Relaxed structures from a DFT study of a Si dangling bond (backed by three O) near the interface of SiO2 on Si(001) (model 2)

They can include metastable forms and reference structures, such as a clean host or a free molecule. Learned potentials proposed many of the starting structures, and made any amorphous part.

A reaction's end (ClH6O84Si167, net moment 1 μB), relaxed in r2SCAN:
258
Lattice="12.1738 0 0 0 12.1738 0 0.0833 -0.0539 29.9199" pbc="T T T"
H 12.138 8.19 0.065
Si 9.071 6.949 0.199
Si 7.025 10.754 0.568
Si 4.113 5.251 0.665
O 7.859 7.939 0.657
Si 0.945 0.426 0.826
O 8.611 5.578 0.929
O 3.875 6.807 1.045
H 3.537 1.241 1.131
Si 10.071 3.017 1.138
Si 11.168 7.76 1.086
O 2.051 11.432 1.137
Si 4.921 1.773 1.227
Si 0.032 4.098 1.237
Si 10.915 11.66 1.265
Si 7.327 8.841 1.942
O 2.998 9.11 1.875
Si 6.154 0.068 2.225
Si 8.739 4.607 2.243
Si 1.144 2.341 2.312
Si 4.745 3.772 2.373
Si 3.55 7.658 2.401
Si 2.522 10.572 2.446
Si 9.931 1.152 2.509
Si 12.063 6.079 2.461
Si 11 9.663 2.458
Si 6.744 4.284 3.535
Si 5.595 8.005 3.498
Si 7.935 0.67 3.646
Si 9.041 9.195 3.616
Si 4.357 11.506 3.613
Si 2.968 3.015 3.683
Si 1.806 6.687 3.694
Si 10.283 5.473 3.821
Si 0.644 10.23 3.818
Si 11.66 1.819 3.889
Si 6.134 6.136 4.891
Si 3.686 1.172 4.973
Si 7.315 2.49 4.989
Si 2.399 4.851 5.044
Si 9.648 7.362 5.041
Si 4.947 9.721 5.005
Si 8.499 10.998 5.014
Si 0.061 12.108 5.128
Si 10.978 3.668 5.156
Si 1.232 8.439 5.157
Si 5.495 1.839 6.344
Si 4.297 5.49 6.299
Si 1.904 0.57 6.412
Si 9.117 3.046 6.42
Si 7.862 6.714 6.394
Si 11.511 7.899 6.421
Si 3.113 9.103 6.39
Si 6.711 10.365 6.395
Si 10.343 11.546 6.395
Si 0.625 4.283 6.477
Si 6.106 0.019 7.726
Si 9.746 1.202 7.747
Si 4.887 3.669 7.704
Si 3.688 7.283 7.732
Si 1.257 2.408 7.757
Si 8.504 4.886 7.754
Si 12.15 6.102 7.804
Si 7.286 8.538 7.757
Si 10.946 9.736 7.769
Si 2.496 10.927 7.762
Si 7.931 0.591 9.095
Si 11.59 1.791 9.101
Si 3.073 3.046 9.098
Si 6.691 4.261 9.112
Si 10.324 5.476 9.136
Si 1.841 6.727 9.102
Si 5.472 7.927 9.118
Si 9.116 9.126 9.109
Si 0.63 10.342 9.095
Si 4.304 11.578 9.105
Si 7.299 2.4 10.443
Si 10.951 3.617 10.44
Si 2.449 4.886 10.431
Si 3.677 1.211 10.47
Si 6.101 6.111 10.463
Si 9.732 7.326 10.476
Si 1.233 8.546 10.484
Si 4.881 9.765 10.476
Si 8.535 10.951 10.471
Si 12.2 12.144 10.485
Si 1.864 0.573 11.842
Si 5.496 1.799 11.839
Si 9.127 2.979 11.787
Si 0.609 4.272 11.759
Si 4.272 5.492 11.797
Si 7.915 6.739 11.835
Si 11.554 7.951 11.829
Si 3.05 9.195 11.841
Si 6.707 10.376 11.825
Si 10.372 11.508 11.844
Si 1.263 2.459 13.09
Si 4.919 3.666 13.142
Si 8.504 4.835 13.075
Si 12.133 6.088 13.109
Si 3.676 7.343 13.12
Si 9.724 1.149 13.166
Si 7.355 8.607 13.202
Si 6.044 12.138 13.237
Si 10.988 9.727 13.299
Si 2.429 10.951 13.316
Si 11.618 1.801 14.389
Si 3.093 3.051 14.449
Si 10.281 5.445 14.434
Si 1.793 6.763 14.381
Si 6.745 4.273 14.511
Si 5.51 7.956 14.475
Si 7.889 0.543 14.555
Si 9.146 9.171 14.681
Si 0.608 10.343 14.744
Si 4.262 11.513 14.706
Si 2.569 4.989 15.646
Si 10.992 3.602 15.709
Si 7.414 2.451 15.836
Si 6.352 6.21 15.793
Si 3.668 1.3 15.909
Si 9.404 7.118 15.855
Si 12.179 0.159 15.955
Si 1.135 8.36 16.003
Si 4.824 9.568 16.051
Si 8.504 11.011 16.098
O 7.87 6.651 16.414
Si 0.643 4.451 16.876
Si 4.226 6.041 17.011
Si 9.384 2.64 17.14
Si 10.135 0.306 17.17
Si 5.557 1.99 17.154
Si 11.464 7.244 17.155
Si 1.817 0.9 17.308
Si 3.205 8.228 17.292
Si 6.731 9.95 17.419
O 12.151 5.81 17.527
O 5.316 3.336 18.04
O 5.94 0.83 18.214
H 2.209 11.935 18.18
Si 1.467 2.986 18.461
O 9.208 3.459 18.585
O 11.251 7.84 18.645
Si 4.266 4.398 18.667
O 3.02 8.526 18.906
Si 6.009 11.557 18.914
O 2.889 3.599 19.003
O 10.116 10.142 18.994
Si 7.206 8.455 19.321
Si 10.634 11.649 19.271
O 6.267 7.134 19.563
O 8.765 8.002 19.584
Si 10.252 8.658 19.584
O 0.447 2.947 19.723
O 4.59 11.32 19.662
O 12.177 11.704 19.805
O 7.197 11.615 20.029
O 4.878 4.922 20.068
Si 8.926 3.226 20.169
O 7.933 1.95 20.273
O 9.743 0.055 20.5
Si 2.942 8.322 20.516
Si 5.364 6.336 20.674
O 2.397 0.025 20.844
Si 8.205 0.444 20.756
O 10.306 2.87 20.927
O 1.432 7.934 20.949
O 8.216 4.455 20.952
O 4.047 7.228 21.008
O 10.986 8.76 21.01
Si 3.711 11.247 21.013
Si 11.9 2.77 21.149
O 3.266 9.718 21.245
Si 0.807 12.122 21.166
O 0.212 1.342 21.726
Si 12.193 7.959 21.744
O 11.678 6.431 21.815
H 6.605 9.29 21.912
O 6.278 5.928 21.955
O 0.122 3.898 22.218
Si 7.337 4.737 22.304
O 0.634 11.013 22.303
O 4.614 11.682 22.272
H 6.48 8.921 22.549
Cl 7.901 0.256 22.723
O 6.634 3.348 22.775
Si 11.993 5.309 22.923
O 0.128 8.666 23.206
O 8.249 5.212 23.56
Si 12.22 10.246 23.583
O 1.126 5.798 23.715
Si 4.636 -0.012 23.812
O 4.977 1.557 23.798
O 10.708 10.782 23.828
O 10.806 5.275 23.999
Si 6.109 2.639 24.141
O 3.17 11.888 24.44
Si 9.417 4.771 24.6
O 9.534 3.155 24.711
O 5.735 11.407 24.716
O 0.97 10.524 24.89
O 8.23 10.557 24.913
O 7.278 1.929 25.024
O 5.428 3.78 25.04
O 3.19 5.252 25.039
O 5.564 6.379 24.976
O 6.279 8.883 25.004
Si 9.734 11.097 25.085
Si 1.605 5.416 25.196
O 9.619 0.532 25.313
Si 6.727 10.372 25.434
Si 8.829 1.937 25.504
Si 4.699 5.118 25.505
Si 2.396 10.979 25.519
O 0.932 3.984 25.609
Si 6.022 7.599 25.927
O 3.298 9.697 25.929
O 9.19 5.446 26.058
O 1.227 6.626 26.209
O 10.377 10.196 26.256
O 2.902 2.489 26.504
O 7.371 7.233 26.735
O 0.446 1.553 26.829
Si 1.364 2.914 26.757
O 2.164 11.774 26.906
O 4.853 7.905 27
O 8.867 2.3 27.073
O 4.712 5.155 27.123
O 6.657 10.5 27.063
H 3.604 2.605 27.153
Si 8.273 6.007 27.269
Si 3.717 8.991 27.336
O 12.016 8.5 27.545
Si 1.077 7.42 27.615
Si 11.151 9.882 27.62
Si 0.914 0.242 27.696
O 7.296 4.796 27.749
O 12.04 11.207 27.921
O 2.416 8.272 27.965
O 5.42 2.905 28.071
O 1.155 3.685 28.147
Si 5.761 4.498 28.145
O 5.492 0.287 28.297
O 4.385 10.055 28.375
Si 5.806 10.859 28.418
O 9.281 0.163 28.509
O 9.152 6.572 28.515
Si 8.898 1.738 28.567
O 0.907 6.261 28.751
O 10.003 9.797 28.787
Si 5.865 1.678 29.047
O 1.291 0.78 29.182
O 7.459 1.836 29.291
Si 1.312 4.772 29.309
O 9.893 2.644 29.454
O 5.495 5.114 29.607
Si 9.387 11.107 29.601
O 2.883 4.717 29.762

A reaction's end (ClH6O84Si167, net moment 1 μB), relaxed in r2SCAN:
258
Lattice="12.1738 0 0 0 12.1738 0 0.0833 -0.0539 29.9199" pbc="T T T"
H 12.127 8.168 0.058
Si 9.073 6.944 0.227
Si 7.044 10.757 0.573
Si 4.11 5.246 0.68
O 7.864 7.946 0.66
Si 0.971 0.428 0.813
O 8.596 5.576 0.948
H 3.534 1.241 1.133
O 3.867 6.802 1.053
Si 11.173 7.757 1.102
O 2.066 11.428 1.137
Si 4.919 1.767 1.238
Si 10.078 3.026 1.154
Si 0.039 4.103 1.243
Si 10.939 11.67 1.269
O 3.005 9.109 1.876
Si 7.336 8.842 1.955
Si 6.16 0.066 2.234
Si 1.159 2.342 2.309
Si 8.745 4.608 2.268
Si 4.754 3.768 2.383
Si 3.555 7.659 2.413
Si 9.943 1.156 2.514
Si 12.074 6.079 2.476
Si 11.013 9.669 2.462
Si 2.531 10.571 2.454
Si 5.602 8.006 3.507
Si 6.751 4.28 3.553
Si 9.053 9.199 3.623
Si 4.364 11.505 3.625
Si 7.946 0.667 3.654
Si 2.977 3.012 3.695
Si 1.817 6.687 3.712
Si 10.292 5.475 3.836
Si 0.655 10.231 3.829
Si 11.675 1.821 3.894
Si 6.138 6.136 4.901
Si 3.694 1.171 4.987
Si 7.322 2.485 5.002
Si 4.955 9.719 5.016
Si 8.509 10.998 5.026
Si 2.407 4.848 5.059
Si 9.66 7.365 5.054
Si 0.071 12.11 5.141
Si 10.987 3.668 5.169
Si 1.238 8.441 5.173
Si 4.304 5.49 6.315
Si 1.913 0.571 6.43
Si 5.502 1.837 6.361
Si 9.126 3.042 6.435
Si 7.871 6.711 6.402
Si 11.52 7.898 6.442
Si 3.12 9.104 6.404
Si 6.72 10.364 6.406
Si 10.353 11.546 6.41
Si 0.632 4.281 6.495
Si 6.114 0.015 7.743
Si 4.893 3.67 7.723
Si 3.693 7.282 7.748
Si 9.756 1.202 7.765
Si 1.265 2.407 7.777
Si 8.511 4.885 7.768
Si 12.158 6.101 7.823
Si 7.293 8.536 7.768
Si 10.955 9.736 7.785
Si 2.502 10.926 7.778
Si 7.94 0.586 9.112
Si 11.597 1.789 9.124
Si 3.082 3.048 9.121
Si 6.696 4.263 9.132
Si 1.849 6.73 9.122
Si 5.478 7.926 9.133
Si 9.121 9.123 9.121
Si 0.637 10.342 9.113
Si 4.312 11.573 9.123
Si 10.329 5.474 9.154
Si 3.682 1.205 10.485
Si 7.305 2.396 10.456
Si 10.954 3.618 10.464
Si 2.461 4.891 10.454
Si 6.103 6.114 10.484
Si 9.736 7.325 10.495
Si 1.239 8.55 10.508
Si 4.887 9.76 10.494
Si 8.539 10.945 10.486
Si 0.032 12.138 10.509
Si 9.127 2.975 11.808
Si 0.615 4.278 11.777
Si 4.276 5.504 11.83
Si 6.714 10.369 11.845
Si 1.875 0.559 11.864
Si 5.501 1.797 11.851
Si 7.918 6.741 11.856
Si 11.557 7.954 11.851
Si 3.057 9.191 11.865
Si 10.373 11.499 11.86
Si 1.272 2.455 13.09
Si 8.51 4.835 13.093
Si 12.139 6.096 13.129
Si 9.716 1.135 13.181
Si 4.929 3.667 13.156
Si 3.679 7.351 13.17
Si 7.361 8.608 13.233
Si 10.989 9.723 13.325
Si 2.436 10.939 13.346
Si 6.042 12.132 13.252
Si 11.621 1.794 14.376
Si 10.286 5.454 14.448
Si 1.787 6.766 14.427
Si 3.099 3.047 14.451
Si 6.742 4.288 14.528
Si 5.523 7.964 14.524
Si 7.876 0.535 14.581
Si 9.156 9.154 14.717
Si 4.274 11.506 14.739
Si 0.611 10.328 14.772
Si 10.993 3.592 15.692
Si 2.574 4.97 15.659
Si 7.406 2.458 15.838
Si 6.356 6.214 15.83
Si 12.181 0.158 15.945
Si 3.665 1.3 15.916
Si 9.411 7.104 15.893
Si 1.12 8.357 16.067
Si 4.845 9.58 16.119
Si 8.51 11.006 16.128
O 7.872 6.657 16.463
Si 0.653 4.4 16.866
Si 4.221 6.043 17.019
Si 10.125 0.344 17.131
Si 5.542 2.025 17.145
Si 9.383 2.658 17.112
Si 11.451 7.184 17.209
Si 1.812 0.889 17.311
Si 3.208 8.224 17.317
O 12.185 5.764 17.514
Si 6.755 9.976 17.524
O 5.322 3.351 18.067
O 5.896 0.858 18.232
H 2.168 11.911 18.185
Si 1.479 2.962 18.474
O 9.232 3.49 18.564
Si 4.258 4.411 18.673
O 11.169 7.585 18.763
O 10.447 10.044 18.771
Si 5.896 11.603 18.932
O 2.894 3.592 19.026
O 3.015 8.523 18.951
Si 10.596 11.604 19.171
Si 7.178 8.513 19.423
O 6.307 7.126 19.537
O 4.402 11.31 19.548
Si 10.313 8.656 19.572
O 8.763 8.216 19.688
O 0.497 2.883 19.774
O 12.047 11.851 19.89
Si 8.95 3.194 20.125
O 4.867 4.939 20.083
O 7.945 1.917 20.173
O 9.427 11.862 20.291
O 6.726 11.808 20.373
Si 2.948 8.282 20.546
H 6.704 9.302 20.591
Si 8.093 0.433 20.741
Si 5.408 6.342 20.656
O 2.327 0.061 20.908
O 10.302 2.72 20.874
Si 3.556 11.215 20.892
O 8.273 4.403 20.967
O 4.115 7.267 21.043
O 1.458 7.876 21.018
O 11.057 8.844 20.993
Si 0.715 -0.002 21.233
Si 11.888 2.762 21.164
O 3.219 9.716 21.289
H 5.603 11.786 21.657
O 11.601 6.477 21.848
Si 12.189 7.975 21.761
O 0.203 1.383 21.867
O 6.34 5.929 21.926
O 4.712 11.69 22.122
O 12.195 3.945 22.191
Si 7.378 4.733 22.295
O 0.614 11.003 22.308
Cl 8.096 0.41 22.745
O 6.649 3.352 22.769
Si 11.953 5.343 22.933
O 0.118 8.668 23.232
O 8.271 5.205 23.563
Si 12.207 10.244 23.598
O 5.029 1.522 23.71
O 1.123 5.799 23.683
Si 4.682 -0.021 23.813
O 10.715 10.814 23.845
Si 6.122 2.65 24.131
O 10.813 5.292 24.055
O 3.197 11.801 24.285
Si 9.419 4.772 24.63
O 5.785 11.345 24.606
O 9.527 3.154 24.728
O 0.987 10.529 24.88
O 8.25 10.543 24.875
O 7.263 1.938 25.039
O 5.35 3.737 25.005
O 3.194 5.308 25.013
O 5.616 6.325 24.977
O 6.308 8.845 24.967
Si 9.739 11.103 25.108
Si 1.604 5.432 25.172
O 9.593 0.533 25.346
Si 6.761 10.324 25.41
Si 8.82 1.948 25.538
Si 4.689 5.105 25.501
Si 2.422 10.973 25.475
O 0.955 3.99 25.584
Si 6.046 7.569 25.91
O 3.343 9.717 25.893
O 9.18 5.441 26.081
O 1.21 6.636 26.182
O 10.377 10.191 26.264
O 2.926 2.528 26.488
Si 1.38 2.935 26.749
O 7.385 7.244 26.746
O 0.474 1.565 26.812
O 2.222 11.838 26.817
O 4.852 7.889 26.949
O 6.649 10.508 27.017
O 8.849 2.315 27.097
O 4.698 5.128 27.114
H 3.611 2.601 27.163
Si 8.27 6.008 27.297
Si 3.737 8.989 27.306
O 12.021 8.496 27.532
Si 1.082 7.42 27.599
Si 11.176 9.887 27.621
Si 0.964 0.251 27.664
O 7.277 4.801 27.743
O 2.421 8.288 27.913
O 12.11 11.195 27.854
O 5.424 2.895 28.075
O 1.159 3.701 28.133
Si 5.748 4.49 28.154
O 5.51 0.283 28.278
O 4.41 10.045 28.344
Si 5.83 10.856 28.412
O 9.299 0.174 28.512
O 9.151 6.564 28.536
Si 8.9 1.744 28.593
O 0.935 6.267 28.734
O 10.041 9.821 28.791
Si 5.864 1.668 29.061
O 1.343 0.757 29.155
O 7.458 1.83 29.307
Si 1.318 4.776 29.314
O 9.893 2.66 29.464
O 5.485 5.12 29.605
Si 9.408 11.121 29.616
O 2.889 4.71 29.759

A reaction's end (ClH6O84Si167, net moment 1 μB), relaxed in r2SCAN under constraints:
258
Lattice="12.1738 0 0 0 12.1738 0 0.0833 -0.0539 29.9199" pbc="T T T"
H 12.113 8.193 0.064
Si 9.052 6.951 0.206
Si 7.019 10.755 0.628
Si 4.116 5.249 0.671
O 7.845 7.943 0.668
Si 0.94 0.426 0.851
O 8.59 5.571 0.915
O 3.891 6.809 1.041
H 3.527 1.243 1.13
Si 10.056 3.007 1.114
Si 11.154 7.753 1.092
O 2.048 11.428 1.138
Si 4.911 1.774 1.236
Si 0.018 4.079 1.243
Si 10.909 11.653 1.27
O 2.999 9.108 1.868
Si 7.322 8.83 1.973
Si 8.731 4.6 2.233
Si 6.142 0.079 2.257
Si 1.139 2.336 2.329
Si 4.741 3.772 2.38
Si 3.551 7.656 2.401
Si 2.518 10.566 2.45
Si 9.919 1.153 2.5
Si 12.057 6.069 2.458
Si 10.992 9.657 2.463
Si 6.743 4.282 3.538
Si 5.587 8.002 3.511
Si 9.039 9.19 3.63
Si 4.343 11.506 3.627
Si 7.933 0.674 3.659
Si 2.966 3.014 3.693
Si 1.804 6.681 3.689
Si 10.274 5.467 3.815
Si 0.64 10.224 3.82
Si 11.645 1.815 3.892
Si 6.13 6.132 4.894
Si 3.679 1.173 4.984
Si 7.312 2.494 4.997
Si 2.395 4.851 5.049
Si 9.649 7.353 5.045
Si 4.942 9.72 5.014
Si 8.496 10.998 5.02
Si 0.053 12.104 5.131
Si 10.969 3.668 5.158
Si 1.229 8.433 5.158
Si 4.294 5.489 6.304
Si 1.895 0.569 6.417
Si 5.491 1.84 6.351
Si 9.114 3.047 6.428
Si 7.861 6.71 6.395
Si 11.511 7.892 6.426
Si 3.107 9.101 6.393
Si 6.708 10.367 6.4
Si 10.339 11.543 6.402
Si 0.619 4.28 6.478
Si 6.105 0.02 7.732
Si 4.884 3.671 7.712
Si 3.687 7.282 7.735
Si 9.744 1.203 7.752
Si 1.251 2.406 7.76
Si 8.502 4.886 7.758
Si 12.149 6.098 7.808
Si 7.286 8.538 7.756
Si 10.944 9.731 7.77
Si 2.49 10.926 7.764
Si 7.93 0.591 9.101
Si 11.584 1.792 9.106
Si 3.07 3.043 9.1
Si 6.69 4.261 9.118
Si 10.32 5.476 9.14
Si 1.842 6.726 9.104
Si 5.473 7.929 9.117
Si 9.115 9.124 9.111
Si 0.625 10.341 9.096
Si 4.301 11.578 9.107
Si 7.299 2.399 10.448
Si 10.94 3.619 10.445
Si 2.45 4.882 10.43
Si 3.677 1.21 10.472
Si 6.102 6.115 10.461
Si 9.73 7.325 10.48
Si 1.229 8.546 10.484
Si 4.884 9.766 10.473
Si 8.536 10.952 10.472
Si 12.196 12.142 10.486
Si 1.861 0.572 11.839
Si 5.496 1.8 11.842
Si 9.123 2.976 11.8
Si 0.599 4.282 11.752
Si 4.275 5.49 11.79
Si 7.915 6.737 11.839
Si 11.552 7.955 11.834
Si 3.05 9.193 11.829
Si 6.711 10.374 11.826
Si 10.37 11.51 11.845
Si 1.254 2.466 13.068
Si 4.928 3.675 13.144
Si 8.503 4.833 13.085
Si 12.124 6.092 13.111
Si 3.673 7.336 13.105
Si 9.724 1.143 13.178
Si 7.358 8.608 13.204
Si 6.054 12.137 13.239
Si 10.987 9.729 13.299
Si 2.431 10.948 13.301
Si 11.623 1.812 14.387
Si 3.074 3.079 14.417
Si 10.275 5.451 14.443
Si 1.794 6.767 14.373
Si 6.744 4.276 14.529
Si 5.507 7.933 14.454
Si 7.895 0.533 14.579
Si 9.158 9.155 14.686
Si 0.616 10.343 14.734
Si 4.263 11.515 14.689
Si 2.554 4.995 15.648
Si 10.985 3.606 15.714
Si 3.649 1.323 15.846
Si 6.346 6.217 15.804
Si 12.204 0.162 15.939
Si 7.423 2.446 15.851
Si 9.404 7.113 15.871
Si 1.137 8.364 15.993
Si 4.809 9.552 16.011
Si 8.515 10.987 16.117
O 7.859 6.676 16.435
Si 0.628 4.469 16.876
Si 4.213 6.061 16.998
Si 5.508 2.03 17.09
Si 9.395 2.643 17.15
Si 11.466 7.256 17.139
Si 10.162 0.309 17.162
Si 1.841 0.927 17.291
Si 3.203 8.241 17.27
Si 6.697 9.898 17.39
O 12.145 5.825 17.549
O 5.306 3.366 17.999
O 5.734 0.85 18.188
H 2.271 11.987 18.188
Si 1.479 3.009 18.448
O 9.245 3.465 18.616
Si 4.264 4.423 18.646
O 11.281 7.898 18.622
Si 6.017 11.579 18.792
O 3.052 8.6 18.896
O 2.895 3.621 19.014
O 10.185 10.202 19.067
Si 10.779 11.685 19.247
Si 7.197 8.488 19.334
O 6.271 7.148 19.524
O 8.774 8.067 19.511
Si 10.269 8.682 19.568
O 7.433 11.713 19.627
O 0.48 2.934 19.736
O 0.135 11.721 19.833
O 4.817 11.354 19.887
O 4.912 4.918 20.05
Si 8.999 3.316 20.204
Si 8.351 0.511 20.443
O 7.98 2.039 20.382
O 9.896 0.176 20.488
Si 2.957 8.317 20.486
H 6.853 9.337 20.505
Si 5.384 6.343 20.632
O 1.443 7.973 20.925
O 2.501 0.032 21.008
O 10.363 2.947 20.978
O 8.26 4.526 20.979
O 4.052 7.221 20.972
O 10.972 8.725 21.016
Si 3.759 11.203 21.059
Si 0.868 -0.034 21.229
Si 11.962 2.796 21.173
O 3.318 9.695 21.279
Si 12.203 7.947 21.722
O 0.269 1.363 21.759
O 11.736 6.406 21.785
O 6.284 5.961 21.936
H 5.756 11.583 22.24
O 0.207 3.901 22.255
Si 7.324 4.765 22.303
O 0.641 11.024 22.345
O 4.74 11.562 22.436
O 6.596 3.356 22.709
Cl 7.547 11.87 22.671
Si 12.01 5.313 22.93
O 0.14 8.65 23.188
O 8.193 5.188 23.605
Si 12.194 10.216 23.591
O 4.962 1.555 23.813
O 1.101 5.833 23.765
O 10.67 10.723 23.817
O 10.765 5.285 23.938
Si 4.625 0.018 24.049
Si 6.122 2.66 24.098
O 3.122 11.85 24.452
Si 9.408 4.774 24.605
O 9.557 3.162 24.72
O 7.309 1.914 24.906
O 0.935 10.493 24.909
O 5.455 3.794 25.009
O 3.175 5.191 25.033
O 5.503 6.405 24.959
O 6.23 8.919 25.04
O 5.702 11.458 24.959
O 8.221 10.548 25.051
Si 9.736 11.085 25.1
O 9.633 0.53 25.226
Si 1.597 5.404 25.227
Si 8.838 1.924 25.465
Si 4.689 5.112 25.494
O 0.905 3.974 25.618
Si 6.728 10.355 25.579
Si 2.343 10.94 25.566
Si 5.985 7.6 25.931
O 3.267 9.682 25.973
O 9.204 5.454 26.063
O 1.257 6.612 26.25
O 10.432 10.222 26.263
O 2.879 2.456 26.49
O 7.349 7.212 26.697
O 0.42 1.545 26.848
Si 1.345 2.903 26.766
O 2.137 11.778 26.919
O 8.817 2.241 27.04
O 4.833 7.896 27.026
H 3.578 2.597 27.139
O 4.716 5.135 27.107
O 6.673 10.418 27.195
Si 8.262 6.005 27.267
Si 3.699 8.977 27.388
O 12.012 8.49 27.552
Si 11.152 9.875 27.649
Si 0.895 0.246 27.734
O 7.291 4.782 27.728
Si 1.067 7.404 27.655
O 2.401 8.26 28.015
O 12.046 11.193 27.971
O 5.416 2.884 28.057
O 1.175 3.684 28.148
Si 5.758 4.477 28.14
O 5.484 0.262 28.312
O 4.358 10.045 28.42
O 9.263 0.14 28.501
O 9.12 6.589 28.512
Si 5.787 10.837 28.518
Si 8.88 1.715 28.554
O 0.879 6.243 28.776
O 9.981 9.786 28.785
Si 5.85 1.664 29.057
O 1.287 0.795 29.203
O 7.447 1.827 29.282
Si 1.307 4.756 29.332
O 9.882 2.632 29.421
O 5.489 5.099 29.595
Si 9.372 11.097 29.614
O 2.882 4.724 29.766
